Relaxed surfaces of SbNaTl2Te3 (P213)

Miller indices refer to the conventional cell with roughly a = 9.8 Å. A slab's termination, or an adsorbate's site, needn't be the most stable one. Unless it was free, the lattice is the bulk crystal's, which may come from another functional.

A (100) slab (8 Na, 8 Sb, 24 Te and 16 Tl atoms), relaxed in r2SCAN+rVV10:
56
Lattice="9.8135 0 0 0 9.8135 0 0 0 34.0471" pbc="T T F"
Te 2.572 5.861 7.496
Tl 4.102 8.979 7.784
Na 5.556 5.341 8.342
Te 5.006 2.296 8.647
Tl 1.578 3.165 8.959
Sb 7.687 1.951 9.312
Te 1.389 9.506 9.459
Te 8.459 4.631 9.642
Sb 2.142 6.834 10.04
Tl 8.268 8.12 10.454
Te 4.837 7.461 10.73
Na 4.101 0.753 11.316
Tl 5.553 4.187 11.564
Te 7.311 1.203 12.008
Te 2.312 3.695 12.313
Tl 0.703 0.607 12.651
Na 8.937 4.07 12.869
Te 9.581 7.241 13.366
Tl 3.281 6.613 13.712
Sb 6.948 7.772 14.225
Te 3.677 0.22 14.475
Te 6.162 5.112 14.735
Sb 2.839 2.869 14.961
Tl 6.578 1.688 15.411
Te 0.191 2.295 15.696
Na 0.866 8.947 16.14
Tl 9.214 5.488 16.377
Te 7.523 8.547 16.872
Te 2.616 6.173 17.176
Tl 4.307 9.232 17.67
Na 5.773 5.773 17.907
Te 5.097 2.612 18.351
Tl 1.672 3.219 18.636
Sb 7.746 2.038 19.086
Te 1.256 9.608 19.312
Te 8.583 4.687 19.572
Sb 2.041 6.949 19.823
Tl 8.188 8.107 20.335
Te 4.674 7.479 20.681
Na 4.031 0.837 21.178
Tl 5.609 4.299 21.396
Te 7.219 1.212 21.735
Te 2.404 3.704 22.039
Tl 0.646 0.719 22.483
Na 9.007 4.153 22.731
Te 9.744 7.259 23.317
Tl 3.362 6.6 23.593
Sb 7.049 7.887 24.007
Te 3.553 0.276 24.405
Te 6.296 5.214 24.588
Sb 2.78 2.955 24.735
Tl 6.484 1.741 25.088
Te 0.099 2.61 25.4
Na 0.649 9.38 25.705
Tl 9.009 5.741 26.264
Te 7.479 8.86 26.551

A (111) slab (8 Na, 8 Sb, 24 Te and 16 Tl atoms), relaxed in r2SCAN+rVV10 with the first 23 atoms held:
56
Lattice="13.8784 0 0 6.9392 12.019 0 0 0 24.8738" pbc="T T F"
Tl 13.016 3.508 10.389
Tl 18.211 9.518 10.389
Tl 10.409 11.012 10.389
Te 11.16 0.707 11.391
Te 1.971 2.001 11.391
Te 7.686 9.312 11.391
Tl 16.222 5.36 11.698
Tl 10.409 7.309 11.698
Tl 15.004 11.369 11.698
Tl 6.939 4.006 11.798
Na 4.691 1.298 13.076
Na 10.409 3.413 13.076
Te 13.127 5.522 13.08
Na 5.718 7.308 13.076
Te 16.411 8.607 13.08
Te 12.097 9.909 13.08
Tl 0 0 13.537
Te 7.876 1.735 14.3
Te 4.504 4.331 14.3
Te 8.438 5.953 14.3
Sb 14.441 3.681 14.761
Sb 9.846 9.691 14.761
Sb 17.348 10.666 14.761
Te 2.663 0.404 7.454
Te 12.197 2.105 7.454
Te 5.957 9.511 7.454
Na 11.843 5.243 7.732
Na 17.295 7.635 7.732
Na 12.497 11.16 7.732
Tl 6.939 4.006 8.006
Te 14.909 5.755 8.675
Te 11.408 8.249 8.675
Te 15.318 10.034 8.675
Sb 9.981 1.697 9.011
Sb 3.418 2.527 9.011
Sb 7.419 7.795 9.011
Na 0 0 9.169
Te 5.945 1.52 9.894
Te 9.59 4.388 9.894
Te 5.283 6.111 9.894
Sb 13.878 8.013 9.966
Na 13.878 8.013 15.036
Te 2.618 0.411 15.512
Te 12.214 2.062 15.512
Te 5.986 9.546 15.512
Sb 6.939 4.006 15.658
Tl 11.403 5.42 16.064
Tl 17.362 7.165 16.064
Tl 12.87 11.453 16.064
Te 14.724 5.313 16.996
Te 11.118 8.63 16.996
Te 15.794 10.095 16.996
Tl 9.359 1.348 17.141
Tl 3.427 3.24 17.141
Tl 8.032 7.431 17.141
Tl 0 0 17.432

A (110) slab (8 Na, 8 Sb, 24 Te and 16 Tl atoms), relaxed in r2SCAN+rVV10:
56
Lattice="9.8135 0 0 0 13.8784 0 0 0 28.226" pbc="T T F"
Te 6.032 2.051 7.39
Tl 3.184 3.396 8.137
Te 9.684 4.252 8.176
Te 5.065 11.224 8.236
Sb 7.699 10.38 8.411
Tl 9.024 1.003 8.546
Sb 7 4.1 8.981
Tl 1.662 11.562 8.985
Na 4.262 8.351 9.266
Tl 0.601 7.044 9.545
Te 7.306 7.971 9.803
Na 5.671 0.047 9.895
Te 2.466 0.733 9.956
Te 8.595 12.021 10.533
Te 3.763 5.529 10.647
Na 0.752 3.447 11.196
Te 7.49 2.535 11.31
Tl 5.627 10.559 11.554
Te 2.373 9.535 11.662
Na 8.961 9.275 12.286
Tl 4.302 2.625 12.429
Tl 6.63 5.724 12.435
Sb 2.043 13.397 12.461
Te 0.202 6.145 12.884
Sb 2.859 7.043 12.86
Te 4.709 13.248 13.335
Tl 8.189 13.825 13.434
Te 1.245 1.787 13.904
Te 6.152 8.621 14.322
Tl 3.282 10.462 14.792
Te 9.616 11.039 14.891
Te 5.108 4.264 15.342
Sb 7.766 3.366 15.366
Tl 1.723 4.685 15.791
Tl 9.208 7.784 15.797
Sb 6.95 10.89 15.765
Na 4.054 1.134 15.94
Te 7.28 0.874 16.564
Tl 0.72 13.728 16.672
Te 2.584 7.874 16.916
Na 5.658 6.962 17.03
Te 8.67 4.88 17.579
Te 3.689 12.266 17.693
Te 7.373 9.676 18.27
Na 0.764 10.361 18.331
Te 2.4 2.438 18.423
Tl 5.508 3.364 18.681
Na 9.168 2.057 18.96
Sb 2.093 6.309 19.245
Tl 6.568 12.726 19.241
Tl 4.117 9.406 19.68
Sb 2.792 0.028 19.815
Te 0.158 13.063 19.99
Te 4.777 6.157 20.05
Tl 8.091 7.012 20.089
Te 1.125 8.358 20.836

A (221) slab (16 Na, 16 Sb, 48 Te and 32 Tl atoms), relaxed in r2SCAN+rVV10 with the first 55 atoms held:
112
Lattice="13.8784 0 0 6.9392 20.8176 0 0 0 29.7134" pbc="T T F"
Te 13.127 9.034 11.875
Te 19.129 18.039 11.871
Sb 17.348 14.441 12.093
Tl 8.065 2.719 12.226
Na 10.409 7.004 12.445
Sb 9.846 13.503 12.358
Te 9.662 16.315 12.359
Te 0.747 0.656 12.49
Te 8.438 9.781 12.932
Na 4.691 4.969 13.021
Na 13.878 11.972 13.112
Tl 13.016 15.616 13.105
Te 5.905 13.502 13.155
Tl 10.409 19.63 13.331
Te 4.504 8.22 13.374
Tl 13.878 3.845 13.818
Tl 16.222 17.754 13.861
Te 5.158 1.69 13.952
Sb 14.441 7.72 13.994
Te 7.876 5.722 14.08
Te 9.472 0.438 14.307
Tl 17.348 11.271 14.334
Tl 6.939 16.479 14.325
Te 15.849 14.438 14.48
Tl 11.271 9.834 14.741
Na 19.596 20.004 14.657
Sb 6.939 8.283 14.79
Te 11.16 13.193 14.832
Te 12.19 6.473 15.143
Te 13.127 18.286 15.146
Sb 10.409 2.876 15.364
Tl 8.065 11.971 15.497
Sb 2.907 1.938 15.63
Te 2.722 4.75 15.63
Na 10.409 16.256 15.717
Te 14.626 9.908 15.761
Te 8.438 19.033 16.203
Na 18.569 14.221 16.292
Na 6.939 0.407 16.384
Te 12.844 1.936 16.426
Tl 6.077 4.051 16.377
Tl 3.47 8.065 16.602
Te 18.382 17.472 16.645
Tl 9.283 6.189 17.132
Tl 13.878 13.097 17.089
Te 5.158 10.942 17.224
Sb 14.441 16.973 17.265
Te 7.876 14.974 17.351
Tl 13.878 4.914 17.597
Te 9.472 9.69 17.578
Tl 17.348 20.524 17.606
Te 8.91 2.873 17.751
Na 12.657 8.438 17.928
Tl 11.271 19.086 18.012
Sb 6.939 17.536 18.061
Te 11.873 3.989 7.367
Te 2.736 2.773 7.813
Na 5.574 1.597 8.534
Te 19.92 20.61 8.606
Sb 3.479 5.17 8.898
Sb 9.823 4.281 9.114
Te 9.548 7.139 9.286
Tl 14.792 14.118 9.309
Tl 12.841 6.295 9.405
Na 17.329 18.964 9.408
Na 13.865 2.723 9.468
Te 8.364 0.583 9.653
Te 5.942 4.437 10.075
Na 11.802 16.606 10.054
Te 11.404 19.737 10.134
Tl 6.619 7.5 10.322
Tl 10.456 10.035 10.372
Te 11.996 13.318 10.545
Sb 7.441 19.376 10.603
Tl 16.161 8.314 10.706
Tl 6.922 15.514 10.682
Te 14.922 17.213 10.719
Te 16.503 11.994 10.997
Tl 3.354 2.094 11.068
Te 1.832 5.174 11.214
Tl 11.374 0.753 11.407
Sb 13.872 19.787 11.416
Te 11.287 4.031 11.547
Na 5.604 10.71 11.705
Te 4.18 1.551 18.123
Te 6.088 6.767 18.33
Te 12.201 15.622 18.355
Sb 10.474 12.155 18.55
Tl 1.046 0.649 18.778
Te 16.433 14.015 18.836
Sb 16.803 11.132 18.996
Te 14.67 19.154 18.988
Na 3.429 4.668 19.14
Te 15.453 7.41 19.291
Na 11.691 3.114 19.357
Na 6.928 9.673 19.614
Te 12.916 11.254 19.581
Tl 17.288 17.05 19.695
Tl 5.884 13.316 19.846
Te 11.449 6.138 19.878
Tl 6.794 1.734 20.15
Tl 9.349 15.449 20.208
Sb 7.569 5.596 20.477
Te 14.619 3.34 20.57
Tl 13.817 14.092 20.828
Te 8.936 12.328 20.864
Tl 10.43 9.076 21.095
Sb 13.934 5.999 21.179
Te 4.358 10.857 21.3
Tl 4.362 7.493 21.407
Te 5.464 4.14 21.585
Te 7.629 7.818 22.105

A (221) slab (16 Na, 16 Sb, 48 Te and 32 Tl atoms), relaxed in r2SCAN+rVV10 with the first 60 atoms held:
112
Lattice="13.8784 0 0 6.9392 20.8176 0 0 0 30.6887" pbc="T T F"
Te 6.188 6.721 12.01
Te 12.19 15.726 12.006
Sb 10.409 12.128 12.228
Tl 1.126 0.406 12.36
Sb 16.785 11.19 12.493
Te 16.601 14.002 12.493
Na 3.47 4.691 12.58
Te 14.626 19.16 12.624
Te 15.377 7.468 13.066
Na 11.63 2.656 13.156
Na 6.939 9.659 13.247
Tl 6.077 13.303 13.24
Te 12.844 11.188 13.289
Te 11.443 5.907 13.508
Tl 17.348 17.317 13.465
Tl 6.939 1.532 13.952
Tl 9.283 15.441 13.996
Sb 7.502 5.407 14.129
Te 19.036 20.194 14.087
Te 14.815 3.409 14.215
Te 9.472 18.942 14.441
Tl 10.409 8.958 14.469
Tl 13.878 14.166 14.46
Te 8.91 12.125 14.614
Na 12.657 17.69 14.791
Sb 13.878 5.97 14.925
Tl 4.332 7.521 14.876
Te 4.221 10.88 14.966
Te 5.251 4.16 15.277
Te 6.188 15.973 15.281
Sb 3.47 0.563 15.499
Tl 15.004 9.658 15.631
Te 9.662 2.437 15.765
Sb 16.785 20.442 15.764
Te 7.686 7.595 15.896
Na 17.348 13.943 15.851
Te 15.377 16.72 16.338
Na 11.63 11.908 16.427
Tl 13.016 1.738 16.511
Na 6.939 18.912 16.518
Te 12.844 20.441 16.56
Tl 10.409 5.752 16.736
Te 11.443 15.159 16.779
Tl 6.939 10.784 17.224
Tl 2.344 3.876 17.267
Te 12.097 8.629 17.358
Sb 7.502 14.66 17.4
Te 14.815 12.661 17.486
Tl 6.939 2.601 17.731
Te 2.533 7.377 17.712
Tl 10.409 18.211 17.74
Te 1.971 0.56 17.885
Na 5.718 6.125 18.062
Tl 18.211 16.773 18.147
Sb 13.878 15.223 18.196
Te 18.099 20.132 18.238
Te 5.251 13.413 18.548
Te 13.127 4.408 18.552
Sb 3.47 9.815 18.77
Tl 15.004 18.911 18.903
Te 5.233 1.687 7.449
Tl 14.394 3.087 7.561
Te 9.673 0.403 7.912
Te 12.961 18.299 8.75
Na 19.384 19.889 8.668
Sb 10.43 2.798 8.977
Sb 3.13 1.844 9.134
Te 2.657 4.672 9.349
Na 10.351 16.628 9.544
Tl 6.019 4.046 9.564
Na 7.005 0.363 9.68
Te 8.361 19.113 9.808
Te 12.886 1.945 10.16
Na 4.96 14.145 10.181
Te 18.336 17.348 10.31
Sb 14.374 17.053 10.734
Tl 9.137 6.203 10.81
Tl 13.891 13.18 10.823
Te 5.129 11.015 10.877
Te 7.979 14.984 10.967
Tl 13.901 4.911 11.15
Te 9.602 9.661 11.205
Tl 17.237 20.522 11.2
Te 8.866 2.896 11.325
Tl 11.37 19.215 11.544
Sb 6.932 17.508 11.607
Te 4.391 1.703 11.659
Na 12.515 8.46 11.823
Sb 9.786 8.924 18.972
Te 9.526 11.782 18.951
Te 7.772 16.819 19.129
Na 10.317 2.243 19.186
Na 4.747 0.703 19.387
Te 8.506 5.045 19.608
Na 13.803 7.294 19.798
Te 5.988 8.96 19.803
Tl 12.813 10.93 19.831
Tl 10.365 14.882 19.836
Te 4.497 3.79 20.056
Tl 16.286 13.082 20.326
Te 7.615 0.94 20.738
Sb 14.257 2.964 20.683
Tl 6.923 11.893 20.942
Tl 3.446 6.858 21.108
Te 15.765 9.907 21.054
Sb 6.964 3.529 21.425
Te 11.015 8.507 21.408
Tl 11.337 4.925 21.729
Te 12.071 1.766 21.755
Tl 8.035 7.245 21.915
Te 14.661 5.312 22.3
Tl 2.948 3.049 22.77

A (201) slab (12 Na, 12 Sb, 36 Te and 24 Tl atoms), relaxed in r2SCAN+rVV10 with the first 46 atoms held:
84
Lattice="9.8135 0 0 0 21.9437 0 0 0 30.2364" pbc="T T F"
Te 0.2 9.222 11.735
Te 9.614 14.676 11.799
Te 8.551 0.858 11.857
Tl 3.249 13.907 11.856
Te 6.169 12.188 12.036
Tl 4.297 5.765 12.099
Te 7.226 18.774 12.212
Tl 0.61 17.828 12.645
Sb 6.962 14.797 12.746
Sb 2.055 2.758 13.102
Tl 5.517 21.671 13.203
Te 2.319 20.725 13.635
Tl 9.204 11.79 13.748
Te 1.263 5.367 13.812
Te 4.707 2.879 14.049
Tl 8.156 3.648 13.992
Te 3.644 16.697 13.991
Te 5.107 8.333 14.113
Na 8.95 20.785 14.407
Sb 7.758 7.502 14.584
Tl 1.657 8.748 14.762
Te 2.587 12.012 14.764
Na 0.863 14.974 15.057
Na 5.77 11.358 15.179
Te 7.494 14.321 15.472
Tl 6.564 17.584 15.474
Sb 2.851 18.83 15.652
Na 4.043 5.547 15.829
Te 0.2 18 16.123
Tl 3.249 0.741 16.245
Te 9.614 1.51 16.187
Te 8.551 9.636 16.246
Te 6.169 20.965 16.425
Tl 4.297 14.542 16.488
Te 7.226 5.607 16.601
Tl 0.61 4.662 17.034
Sb 6.962 1.631 17.135
Sb 2.055 11.535 17.491
Tl 5.517 8.505 17.591
Te 2.319 7.559 18.024
Tl 9.204 20.568 18.137
Te 1.263 14.144 18.2
Te 3.644 3.53 18.379
Te 4.707 11.656 18.438
Tl 8.156 12.425 18.381
Te 5.107 17.11 18.502
Te 6.073 3.697 7.583
Te 9.774 5.917 7.641
Tl 3.238 5.189 7.822
Tl 0.813 9.017 8.341
Sb 7.087 6.122 8.419
Tl 9.031 3.017 9.072
Te 2.279 12.061 9.405
Te 3.633 7.973 9.566
Te 4.983 21.407 9.812
Sb 7.63 20.692 10.213
Te 2.481 3.173 10.359
Na 9.055 12.011 10.363
Tl 1.599 0.005 10.454
Na 5.687 2.515 10.617
Na 0.806 6.15 10.759
Te 7.506 5.396 11.136
Tl 6.565 8.71 11.09
Sb 2.85 10.137 11.275
Na 4.204 18.934 11.69
Na 9.111 7.398 18.546
Sb 7.757 16.196 18.961
Tl 1.658 17.623 19.147
Te 2.599 20.937 19.101
Na 5.713 20.182 19.477
Na 0.78 1.874 19.619
Tl 6.506 4.384 19.782
Te 7.387 1.216 19.878
Na 4.148 14.321 19.873
Sb 2.724 5.64 20.023
Te 0.076 4.925 20.425
Te 8.54 18.359 20.67
Te 7.186 14.271 20.831
Tl 4.124 1.372 21.164
Sb 2.181 20.211 21.817
Tl 5.72 17.315 21.895
Tl 8.144 21.144 22.415
Te 4.867 20.416 22.596
Te 1.166 0.692 22.654

A (210) slab (12 Na, 12 Sb, 36 Te and 24 Tl atoms), relaxed in r2SCAN+rVV10 with the first 44 atoms held:
84
Lattice="9.8135 0 0 0 21.9437 0 0 0 29.9377" pbc="T T F"
Te 2.319 5.84 11.735
Na 5.77 10.586 11.739
Te 2.587 11.358 11.799
Sb 6.962 14.797 11.855
Tl 5.517 6.856 11.956
Te 0.2 2.166 12.09
Sb 2.851 3.114 12.211
Na 8.95 5.425 12.388
Na 4.043 18.713 13.161
Sb 7.758 21.024 13.338
Te 5.107 0.028 13.459
Tl 0.61 17.282 13.593
Sb 2.055 9.341 13.694
Te 7.494 12.78 13.75
Na 0.863 13.552 13.81
Te 7.226 18.298 13.814
Te 3.644 15.57 13.991
Te 6.169 4.358 14.11
Tl 1.657 21.914 14.228
Te 4.707 8.869 14.524
Tl 4.297 12.348 14.696
Tl 8.156 9.519 14.94
Tl 3.249 5.842 14.998
Tl 9.204 3.013 15.242
Te 9.614 6.491 15.414
Tl 6.564 15.39 15.71
Te 1.263 11.002 15.827
Te 8.551 21.734 15.947
Na 5.77 1.808 16.127
Te 2.319 19.006 16.123
Te 2.587 2.58 16.187
Sb 6.962 6.02 16.244
Tl 5.517 20.022 16.345
Te 0.2 15.333 16.479
Sb 2.851 16.28 16.6
Na 8.95 18.591 16.777
Na 4.043 9.936 17.549
Sb 7.758 12.247 17.726
Te 5.107 13.194 17.848
Tl 0.61 8.505 17.982
Sb 2.055 0.563 18.082
Te 7.494 4.003 18.139
Na 0.863 4.775 18.199
Te 7.226 9.521 18.203
Te 3.118 20.532 7.792
Sb 7.699 7.843 9.04
Na 4.378 5.499 9.12
Te 5.037 8.601 9.081
Sb 2.324 18.369 9.286
Tl 0.699 4.087 9.356
Te 7.436 5.091 9.59
Te 3.824 2.422 9.695
Na 1.558 0.274 9.815
Te 6.036 13.16 9.832
Tl 5.429 20.809 9.898
Tl 1.674 8.812 9.98
Te 4.823 17.597 10.284
Tl 3.304 14.738 10.606
Tl 8.26 18.284 10.609
Tl 9.038 12.003 10.678
Te 9.627 15.306 11.036
Tl 6.585 2.195 11.455
Te 8.54 8.654 11.616
Te 1.313 19.743 11.563
Te 3.634 6.707 18.321
Te 6.22 17.562 18.374
Tl 1.679 13.165 18.483
Te 4.72 0.054 18.901
Tl 8.21 0.622 19.331
Tl 4.131 3.358 19.26
Tl 3.353 19.02 19.329
Te 9.729 19.707 19.653
Tl 6.581 6.549 19.958
Tl 0.523 16.495 20.04
Te 1.129 2.2 20.106
Na 6.464 15.087 20.123
Te 8.731 12.939 20.243
Te 2.529 10.269 20.348
Tl 5.605 11.273 20.582
Sb 7.231 18.935 20.652
Na 9.285 9.861 20.818
Te 0.13 6.759 20.857
Sb 2.792 7.517 20.897
Te 8.025 16.772 22.146

A (111) slab (8 Na, 8 Sb, 24 Te and 16 Tl atoms), relaxed in r2SCAN+rVV10 with the first 21 atoms held:
56
Lattice="13.8784 0 0 6.9392 12.019 0 0 0 26.052" pbc="T T F"
Te 12.844 5.466 11.139
Te 16.601 8.39 11.139
Te 12.19 10.181 11.139
Sb 0 0 11.292
Tl 4.332 1.505 11.667
Tl 10.409 2.999 11.667
Tl 6.077 7.515 11.667
Te 7.686 1.299 12.669
Te 4.221 4.713 12.669
Te 8.91 6.007 12.669
Tl 15.004 3.356 12.976
Tl 9.283 9.366 12.976
Tl 17.348 11.316 12.976
Tl 13.878 8.013 13.076
Te 2.533 0.595 14.357
Te 12.097 1.896 14.357
Na 11.63 5.305 14.354
Na 17.348 7.42 14.354
Te 6.188 9.528 14.357
Na 12.657 11.314 14.354
Tl 6.939 4.006 14.815
Tl 0 0 7.702
Te 6.011 1.554 8.696
Te 9.527 4.429 8.696
Te 5.279 6.036 8.696
Na 12.399 3.267 9.001
Na 18.728 9.105 9.001
Na 10.508 11.667 9.001
Tl 13.878 8.013 9.32
Te 11.455 0.222 9.828
Te 1.404 1.987 9.828
Te 7.958 9.809 9.828
Sb 16.939 5.684 10.268
Sb 10.332 6.527 10.268
Sb 14.365 11.827 10.268
Na 6.939 4.006 10.524
Te 14.755 5.704 15.574
Te 11.441 8.408 15.574
Te 15.44 9.926 15.574
Sb 9.787 1.771 16.006
Sb 3.58 2.657 16.006
Sb 7.451 7.59 16.006
Na 0 0 16.327
Te 6.028 1.455 16.678
Te 9.605 4.494 16.678
Te 5.185 6.071 16.678
Sb 13.878 8.013 16.892
Tl 12.795 3.453 17.403
Tl 18.369 9.355 17.403
Tl 10.471 11.231 17.403
Te 11.043 0.639 18.221
Te 1.971 2.136 18.221
Te 7.803 9.244 18.221
Tl 16.35 5.379 18.424
Tl 10.361 7.189 18.424
Tl 14.924 11.47 18.424

A (100) slab (8 Na, 8 Sb, 24 Te and 16 Tl atoms), relaxed in r2SCAN+rVV10:
56
Lattice="9.8135 0 0 0 9.8135 0 0 0 35.667" pbc="T T F"
Tl 5.268 2.753 8.001
Te 2.416 4.047 8.296
Na 9.215 4.327 9.185
Te 9.694 7.42 9.376
Tl 3.305 6.786 9.832
Te 3.956 0.544 10.09
Sb 7.037 7.708 10.054
Te 6.258 4.996 10.444
Sb 2.89 3.034 10.864
Tl 6.704 1.667 11.494
Te 0.256 2.335 11.563
Na 0.639 9.036 12.008
Tl 9.2 5.533 12.344
Te 7.307 8.432 12.775
Te 2.592 6.089 13.085
Tl 4.139 9.231 13.328
Na 5.752 5.654 13.682
Te 5.09 2.517 14.25
Tl 1.614 3.172 14.526
Sb 7.755 2.021 15.054
Te 1.15 9.562 15.217
Te 8.553 4.677 15.537
Sb 2.034 6.942 15.718
Tl 8.113 8.097 16.254
Te 4.682 7.529 16.442
Na 4.027 0.847 16.951
Tl 5.504 4.333 17.223
Te 7.207 1.264 17.698
Te 2.3 3.643 17.969
Tl 0.597 0.573 18.444
Na 8.934 4.06 18.716
Te 9.589 7.191 19.225
Tl 3.206 6.624 19.413
Sb 6.941 7.779 19.949
Te 3.646 0.23 20.13
Te 6.056 5.158 20.45
Sb 2.849 2.886 20.613
Tl 6.521 1.734 21.141
Te 0.184 2.389 21.417
Na 0.845 9.067 21.985
Tl 9.046 5.489 22.339
Te 7.498 8.632 22.582
Te 2.4 6.288 22.892
Tl 4.293 9.187 23.323
Na 5.546 5.685 23.659
Te 5.163 2.572 24.104
Tl 1.797 3.24 24.173
Sb 7.797 1.873 24.803
Te 1.351 9.725 25.223
Te 8.863 4.363 25.577
Sb 2.13 7.012 25.613
Tl 8.212 7.934 25.835
Te 4.788 7.3 26.291
Na 4.309 0.58 26.482
Te 7.323 0.859 27.371
Tl 0.361 2.154 27.666

A (310) slab (16 Na, 16 Sb, 48 Te and 32 Tl atoms), relaxed in r2SCAN+rVV10 with the first 59 atoms held:
112
Lattice="9.8135 0 0 0 31.033 0 0 0 30.0811" pbc="T T F"
Sb 6.962 0.503 11.771
Tl 1.657 16.523 12.022
Te 1.263 5.495 12.063
Te 6.169 20.883 12.527
Tl 6.564 9.855 12.567
Sb 2.055 25.875 12.819
Te 0.2 9.689 13.32
Te 7.494 29.272 13.361
Te 2.319 13.376 13.488
Tl 9.204 19.391 13.456
Na 0.863 30.027 13.53
Na 4.043 4.196 13.617
Sb 2.851 10.61 13.574
Tl 3.249 22.227 13.615
Te 4.707 25.291 13.574
Te 8.551 16.102 13.699
Tl 0.61 2.718 13.842
Tl 5.517 14.351 13.851
Te 3.644 0.966 13.994
Sb 7.758 6.458 14.119
Na 8.95 12.873 14.076
Te 9.614 22.81 14.118
Tl 8.156 25.875 14.077
Te 7.226 3.692 14.205
Na 5.77 18.074 14.163
Tl 4.297 28.71 14.236
Te 2.587 18.829 14.331
Te 5.107 7.379 14.373
Sb 6.962 22.227 14.874
Tl 1.657 7.214 15.126
Te 1.263 27.218 15.166
Te 6.169 11.573 15.63
Tl 6.564 0.545 15.67
Sb 2.055 16.565 15.922
Te 0.2 0.379 16.423
Te 7.494 19.962 16.465
Te 2.319 4.066 16.591
Tl 9.204 10.082 16.56
Na 0.863 20.718 16.633
Sb 2.851 1.3 16.677
Tl 3.249 12.917 16.719
Te 4.707 15.981 16.678
Na 4.043 25.919 16.72
Te 8.551 6.792 16.802
Tl 0.61 24.441 16.945
Tl 5.517 5.041 16.954
Te 3.644 22.689 17.097
Na 8.95 3.563 17.179
Te 9.614 13.501 17.222
Tl 8.156 16.565 17.181
Sb 7.758 28.181 17.222
Na 5.77 8.764 17.266
Tl 4.297 19.4 17.34
Te 7.226 25.415 17.308
Te 2.587 9.519 17.435
Te 5.107 29.102 17.476
Sb 6.962 12.917 17.977
Tl 1.657 28.937 18.229
Te 1.263 17.908 18.269
Tl 0.809 21.103 7.718
Na 4.464 22.703 7.795
Te 3.938 19.612 7.945
Sb 7.746 25.086 8.013
Te 5.069 25.816 8.132
Te 7.539 22.301 8.175
Te 3.159 6.777 8.507
Tl 1.7 25.886 9.031
Te 6.042 30.254 9.506
Tl 6.662 19.173 9.603
Sb 2.323 4.428 9.661
Te 0.326 19.059 10.216
Tl 9.045 28.951 10.157
Te 2.267 22.788 10.28
Tl 3.298 0.625 10.522
Sb 2.976 20.022 10.495
Te 4.792 3.508 10.611
Tl 5.428 6.73 10.669
Na 1.543 8.18 10.714
Te 8.546 25.579 10.687
Tl 5.593 23.753 10.774
Tl 0.689 11.975 10.907
Na 4.34 13.443 10.856
Na 5.681 27.438 10.919
Te 9.631 1.128 11.05
Tl 8.234 4.118 11.003
Te 3.789 10.314 10.955
Sb 7.752 15.703 11.028
Na 8.981 22.297 11.024
Te 5.099 16.56 11.135
Te 7.39 12.927 11.195
Te 2.526 28.155 11.266
Te 6.2 2.331 18.634
Tl 6.646 22.275 18.652
Sb 1.943 7.234 19.01
Te 7.323 10.595 19.484
Na 0.56 11.15 19.49
Te 0.11 22.303 19.577
Te 2.498 25.869 19.576
Tl 3.317 3.619 19.767
Te 4.629 6.677 19.789
Sb 2.764 23.071 19.752
Te 8.687 28.504 19.835
Na 9.256 25.38 19.947
Tl 5.595 26.811 19.902
Na 6.44 30.662 19.998
Tl 0.516 1.05 20.103
Te 9.709 4.28 20.182
Tl 8.095 7.148 20.229
Tl 4.112 9.789 20.5
Sb 7.219 3.365 21.078
Te 1.012 8.563 21.245
Te 8.023 1.008 22.231
